Relaxed crystal structures

Ca2BN2 (I4/mmm), relaxed in r2SCAN:
{"group": "I4/mmm", "cell": {"a": 3.558, "c": 10.865}, "sites": [["Ca", "4e", 0, 0, 0.3504], ["B", "2a", 0, 0, 0], ["N", "4e", 0, 0, 0.1278]]}

Ca2PdBN2 (P4/mmm), relaxed in r2SCAN:
{"group": "P4/mmm", "cell": {"a": 3.532, "c": 7.019}, "sites": [["Ca", "2h", 0.5, 0.5, 0.2508], ["B", "1a", 0, 0, 0], ["N", "2g", 0, 0, 0.1932], ["Pd", "1b", 0, 0, 0.5]]}

Ca3B2N3 (Cmmm), relaxed in r2SCAN:
{"group": "Cmmm", "cell": {"a": 3.363, "b": 17.818, "c": 3.629}, "sites": [["Ca", "2a", 0, 0, 0], ["Ca", "4j", 0, 0.3678, 0.5], ["N", "2c", 0.5, 0, 0.5], ["N", "4i", 0, 0.1441, 0], ["B", "4i", 0, 0.2196, 0]]}

CaBN (I4/mmm), relaxed in r2SCAN:
{"group": "I4/mmm", "cell": {"a": 3.572, "c": 13.084}, "sites": [["Ca", "4e", 0, 0, 0.3447], ["B", "4e", 0, 0, 0.0595], ["N", "4e", 0, 0, 0.1623]]}

CaBN (C2/m), relaxed in r2SCAN:
{"group": "C2/m", "cell": {"a": 12.68, "b": 3.558, "c": 3.551, "beta": 95.23}, "sites": [["Ca", "4i", 0.3482, 0, 0.2887], ["B", "4i", 0.0515, 0, 0.1572], ["N", "4i", 0.1583, 0, 0.2177]]}

Ca2PdB2N2 (Immm), relaxed in r2SCAN:
{"group": "Immm", "cell": {"a": 3.928, "b": 3.554, "c": 13.841}, "sites": [["Ca", "4i", 0, 0, 0.3334], ["B", "4i", 0, 0, 0.0628], ["N", "4i", 0, 0, 0.1623], ["Pd", "2b", 0.5, 0, 0]]}

Ca3BN4 (P4/mmm), relaxed in r2SCAN:
{"group": "P4/mmm", "cell": {"a": 3.405, "c": 9.76}, "sites": [["Ca", "1a", 0, 0, 0], ["Ca", "2h", 0.5, 0.5, 0.2997], ["N", "2h", 0.5, 0.5, 0.0684], ["B", "1b", 0, 0, 0.5], ["N", "2g", 0, 0, 0.3624]]}

Ca3BN4 (P4/mmm), relaxed in PBEsol:
{"group": "P4/mmm", "cell": {"a": 3.381, "c": 9.703}, "sites": [["Ca", "1a", 0, 0, 0], ["Ca", "2h", 0.5, 0.5, 0.2993], ["N", "2h", 0.5, 0.5, 0.0685], ["B", "1b", 0, 0, 0.5], ["N", "2g", 0, 0, 0.3609]]}

Ca3BN4 (Cmmm), relaxed in PBEsol:
{"group": "Cmmm", "cell": {"a": 5.679, "b": 4.893, "c": 8.016}, "sites": [["Ca", "2a", 0, 0, 0], ["Ca", "4l", 0, 0.5, 0.2763], ["N", "4g", 0.3846, 0, 0], ["B", "2d", 0, 0, 0.5], ["N", "4k", 0, 0, 0.3307]]}

Ca3BN4 (Pmmm), relaxed in PBEsol:
{"group": "Pmmm", "cell": {"a": 3.964, "b": 3.665, "c": 7.896}, "sites": [["Ca", "1a", 0, 0, 0], ["Ca", "2t", 0.5, 0.5, 0.279], ["N", "2k", 0.334, 0.5, 0], ["B", "1c", 0, 0, 0.5], ["N", "2q", 0, 0, 0.3275]]}
